Relaxed structures: Fm-3m MgSe(100) on I-4 Cu2ZnSnS4(001)

4 cells of MgSe(100) on 2 of Cu2ZnSnS4(001), with [01-1] along [110]; the film is strained by −1.0% and −1.0% in the plane and +0.8% along its normal. The learned potential PET-MAD placed the film on the substrate, for up to three pairs of terminations. DFT then relaxed up to 6 Å on each side of the interface, with the rest of the substrate held and the rest of the film rigid, and the same atoms of each slab alone.

The interface (20 Cu, 28 Mg, 40 S, 28 Se, 10 Sn and 10 Zn atoms), relaxed in r2SCAN+rVV10:
136
Lattice="5.3958 5.3958 0 -5.3958 5.3958 0 0 0 60.48" pbc="T T F"
Sn -2.011 4.812 7.916
Cu -0.123 2.827 8.835
S 1.45 4.235 9.034
S 3.944 6.588 9.035
S -4.053 4.078 9.136
S -1.204 6.821 9.117
Zn 2.673 2.724 10.207
Cu 0.039 0.102 10.307
Zn 2.616 7.963 10.291
Cu -0.026 5.345 10.368
S -1.45 4.073 11.722
S 4.023 4.155 11.652
S 1.371 6.588 11.741
S -3.949 6.685 11.706
Sn 0.007 2.693 13.048
Sn -0.009 8.102 13.032
Cu -2.689 5.389 13.09
Cu 2.738 5.356 13.084
S -3.968 4.091 14.482
S 1.427 4.091 14.482
S -1.427 6.701 14.482
S 3.968 6.701 14.482
Zn 0 0 15.782
Cu -2.698 2.698 15.782
Cu 2.698 2.698 15.782
Zn 0 5.396 15.782
S 1.305 1.427 17.082
S -1.305 3.968 17.082
S 1.305 6.823 17.082
S -1.305 9.364 17.082
Cu 0 2.698 18.474
Sn -2.698 5.396 18.474
Sn 2.698 5.396 18.474
Cu 0 8.094 18.474
S -1.27 1.393 19.867
S 1.27 4.003 19.867
S -1.27 6.789 19.867
S 1.27 9.399 19.867
Cu 0 0 21.167
Zn -2.698 2.698 21.167
Zn 2.698 2.698 21.167
Cu 0 5.396 21.167
S -1.393 4.125 22.466
S 4.003 4.125 22.466
S -4.003 6.666 22.466
S 1.393 6.666 22.466
Sn 0 2.698 23.859
Cu -2.698 5.396 23.859
Cu 2.698 5.396 23.859
Sn 0 8.094 23.859
S -3.968 4.091 25.251
S 1.427 4.091 25.251
S -1.427 6.701 25.251
S 3.968 6.701 25.251
Zn 0 0 26.551
Cu -2.698 2.698 26.551
Cu 2.698 2.698 26.551
Zn 0 5.396 26.551
S 1.305 1.427 27.851
S -1.305 3.968 27.851
S 1.305 6.823 27.851
S -1.305 9.364 27.851
Cu -0.013 2.689 29.234
Sn -2.775 5.316 29.249
Sn 2.721 5.426 29.248
Cu 0.118 8.218 29.232
S -1.151 6.705 30.427
S -1.314 1.462 30.647
S 1.371 3.907 30.584
S 1.228 9.446 30.796
Cu -0.064 5.322 31.831
Zn -2.395 7.817 31.909
Cu 5.25 5.476 32.067
Zn 2.684 8.021 32.136
S 1.239 1.599 33.217
S -1.368 4.101 33.327
S 3.928 4.064 33.287
S 1.147 6.784 33.332
Sn 1.444 4.259 33.561
Cu -2.398 5.936 34.028
Mg -1.464 4.011 36.021
Se -4.09 4.146 36.028
Se 3.957 6.759 36.03
Mg 1.283 6.927 35.955
Mg -1.303 9.485 35.964
Mg 1.2 1.378 36.078
Se 1.27 4.117 36.108
Se -1.412 6.812 36.067
Mg 3.953 6.781 38.723
Se 1.266 1.433 38.796
Se -1.402 4.094 38.782
Se 3.961 4.086 38.778
Mg -1.439 6.784 38.785
Se 1.258 6.798 38.771
Mg 1.277 9.505 38.756
Mg 1.285 4.126 38.95
Mg 1.272 1.404 41.548
Mg -1.426 4.102 41.548
Se 1.272 4.102 41.548
Mg 3.97 4.102 41.548
Se -1.426 6.8 41.548
Mg 1.272 6.8 41.548
Se 3.97 6.8 41.548
Se 1.272 9.498 41.548
Se 1.272 1.404 44.295
Se -1.426 4.102 44.295
Mg 1.272 4.102 44.295
Se 3.97 4.102 44.295
Mg -1.426 6.8 44.295
Se 1.272 6.8 44.295
Mg 3.97 6.8 44.295
Mg 1.272 9.498 44.295
Mg 1.272 1.404 47.043
Mg -1.426 4.102 47.043
Se 1.272 4.102 47.043
Mg 3.97 4.102 47.043
Se -1.426 6.8 47.043
Mg 1.272 6.8 47.043
Se 3.97 6.8 47.043
Se 1.272 9.498 47.043
Se 1.272 1.402 49.748
Se -1.426 4.1 49.748
Se 3.97 4.1 49.748
Se 1.272 6.798 49.748
Mg 1.274 4.102 49.857
Mg -1.424 6.8 49.857
Mg 3.972 6.8 49.857
Mg 1.274 9.498 49.857
Mg 1.272 1.406 52.388
Mg -1.426 4.104 52.388
Mg 3.969 4.103 52.388
Mg 1.272 6.801 52.388
Se 1.271 4.101 52.609
Se -1.427 6.799 52.609
Se 3.969 6.799 52.609
Se 1.271 9.497 52.609

The strained slab of Fm-3m MgSe(100) alone (28 Mg and 28 Se atoms), relaxed in r2SCAN+rVV10:
56
Lattice="5.3958 5.3958 0 -5.3958 5.3958 0 0 0 30.24" pbc="T T F"
Se 1.268 4.101 6.779
Se -1.43 6.798 6.779
Se 3.965 6.798 6.779
Se 1.267 9.496 6.779
Mg 1.267 1.403 7.024
Mg -1.431 4.101 7.024
Mg 3.965 4.101 7.024
Mg 1.267 6.799 7.024
Mg 1.267 4.101 9.555
Mg -1.43 6.799 9.555
Mg 3.965 6.799 9.555
Mg 1.267 9.497 9.555
Se 1.267 1.403 9.653
Se -1.431 4.101 9.653
Se 3.965 4.101 9.653
Se 1.267 6.799 9.653
Mg 1.269 1.404 12.372
Mg -1.429 4.102 12.372
Se 1.269 4.102 12.372
Mg 3.966 4.102 12.372
Se -1.429 6.8 12.372
Mg 1.269 6.8 12.372
Se 3.967 6.8 12.372
Se 1.269 9.498 12.372
Se 1.269 1.404 15.119
Se -1.429 4.102 15.119
Mg 1.269 4.102 15.119
Se 3.966 4.102 15.119
Mg -1.429 6.8 15.119
Se 1.269 6.8 15.119
Mg 3.967 6.8 15.119
Mg 1.269 9.498 15.119
Mg 1.269 1.404 17.866
Mg -1.429 4.102 17.866
Se 1.269 4.102 17.866
Mg 3.966 4.102 17.866
Se -1.429 6.8 17.866
Mg 1.269 6.8 17.866
Se 3.967 6.8 17.866
Se 1.269 9.498 17.866
Se 1.269 1.402 20.571
Se -1.429 4.1 20.571
Se 3.967 4.1 20.571
Se 1.269 6.798 20.571
Mg 1.271 4.102 20.681
Mg -1.427 6.8 20.681
Mg 3.968 6.8 20.681
Mg 1.271 9.498 20.681
Mg 1.268 1.405 23.212
Mg -1.43 4.103 23.212
Mg 3.966 4.103 23.212
Mg 1.268 6.801 23.212
Se 1.268 4.101 23.432
Se -1.43 6.799 23.432
Se 3.966 6.799 23.432
Se 1.268 9.497 23.432

The interface (20 Cu, 28 Mg, 40 S, 28 Se, 10 Sn and 10 Zn atoms), relaxed in r2SCAN+rVV10:
136
Lattice="5.3958 5.3958 0 -5.3958 5.3958 0 0 0 57.6" pbc="T T F"
Cu 2.668 2.717 6.665
Zn 0.033 10.752 6.838
S -1.291 3.991 7.225
S 1.276 6.786 7.221
S 1.306 1.464 7.621
S -1.312 9.31 7.616
Cu -0.228 2.874 8.838
Sn -2.445 5.202 8.813
Sn 2.458 5.595 8.803
Cu 0.237 7.917 8.835
S -1.304 1.371 10.209
S 1.247 4.002 10.206
S -1.238 6.794 10.213
S 1.303 9.428 10.205
Zn -2.701 2.701 11.515
Zn 2.698 2.699 11.486
Cu 0.001 5.392 11.53
Cu 5.391 5.397 11.498
S -1.393 4.125 12.806
S 4.003 4.125 12.806
S -4.003 6.666 12.806
S 1.393 6.666 12.806
Sn 0 2.698 14.198
Cu -2.698 5.396 14.198
Cu 2.698 5.396 14.198
Sn 0 8.094 14.198
S -3.968 4.091 15.59
S 1.427 4.091 15.59
S -1.427 6.701 15.59
S 3.968 6.701 15.59
Zn 0 0 16.89
Cu -2.698 2.698 16.89
Cu 2.698 2.698 16.89
Zn 0 5.396 16.89
S 1.305 1.427 18.19
S -1.305 3.968 18.19
S 1.305 6.823 18.19
S -1.305 9.364 18.19
Cu 0 2.698 19.582
Sn -2.698 5.396 19.582
Sn 2.698 5.396 19.582
Cu 0 8.094 19.582
S -1.27 1.393 20.975
S 1.27 4.003 20.975
S -1.27 6.789 20.975
S 1.27 9.399 20.975
Cu 0 0 22.275
Zn -2.698 2.698 22.275
Zn 2.698 2.698 22.275
Cu 0 5.396 22.275
S -1.393 4.125 23.575
S 4.003 4.125 23.575
S -4.003 6.666 23.575
S 1.393 6.666 23.575
Sn 0 2.698 24.967
Cu -2.698 5.396 24.967
Cu 2.698 5.396 24.967
Sn 0 8.094 24.967
S -3.968 4.091 26.359
S 1.427 4.091 26.359
S -1.427 6.701 26.359
S 3.968 6.701 26.359
Zn 0.003 0.005 27.644
Cu 2.697 2.696 27.64
Zn -0.002 5.395 27.671
Cu 2.696 8.092 27.661
S 1.272 1.47 28.932
S -1.276 9.335 28.922
S -1.351 3.996 28.978
S 1.344 6.795 28.98
Cu 0.037 8.083 30.332
Cu -0.027 2.756 30.357
Sn 2.717 5.307 30.352
Sn -2.724 5.485 30.354
S -1.187 1.3 31.709
S 1.457 3.795 31.748
S -1.316 6.885 31.724
S 1.159 9.524 31.72
Cu -0.163 5.124 32.36
Zn 2.631 8.05 32.522
Se -1.364 4.009 34.319
Mg -1.396 6.819 34.343
Mg 1.492 4.028 34.373
Se 1.392 6.785 34.358
Mg -1.208 1.232 34.498
Se 1.383 1.405 34.479
Mg -4.114 4.218 34.517
Se -1.299 9.439 34.486
Se 1.366 4.103 37.144
Se -1.286 6.739 37.14
Mg -3.992 6.794 37.139
Mg -1.319 9.446 37.142
Se -1.314 1.38 37.191
Se -3.993 4.073 37.196
Mg -1.31 4.063 37.168
Mg 1.398 6.788 37.154
Mg -1.306 1.375 39.913
Mg -4.004 4.072 39.913
Se -1.306 4.072 39.913
Mg 1.392 4.072 39.913
Se -4.004 6.77 39.913
Mg -1.306 6.77 39.913
Se 1.392 6.77 39.913
Se -1.306 9.468 39.913
Se -1.306 1.375 42.66
Se -4.004 4.072 42.66
Mg -1.306 4.072 42.66
Se 1.392 4.072 42.66
Mg -4.004 6.77 42.66
Se -1.306 6.77 42.66
Mg 1.392 6.77 42.66
Mg -1.306 9.468 42.66
Mg -1.306 1.375 45.407
Mg -4.004 4.072 45.407
Se -1.306 4.072 45.407
Mg 1.392 4.072 45.407
Se -4.004 6.77 45.407
Mg -1.306 6.77 45.407
Se 1.392 6.77 45.407
Se -1.306 9.468 45.407
Se -1.306 1.372 48.112
Se -4.004 4.07 48.112
Se 1.392 4.07 48.112
Se -1.306 6.768 48.112
Mg -1.304 4.072 48.222
Mg -4.002 6.77 48.222
Mg 1.394 6.77 48.222
Mg -1.304 9.468 48.222
Mg -1.306 1.376 50.753
Mg -4.004 4.074 50.753
Mg 1.391 4.074 50.753
Mg -1.306 6.771 50.753
Se -1.307 4.071 50.973
Se -4.005 6.769 50.973
Se 1.391 6.769 50.973
Se -1.307 9.467 50.973
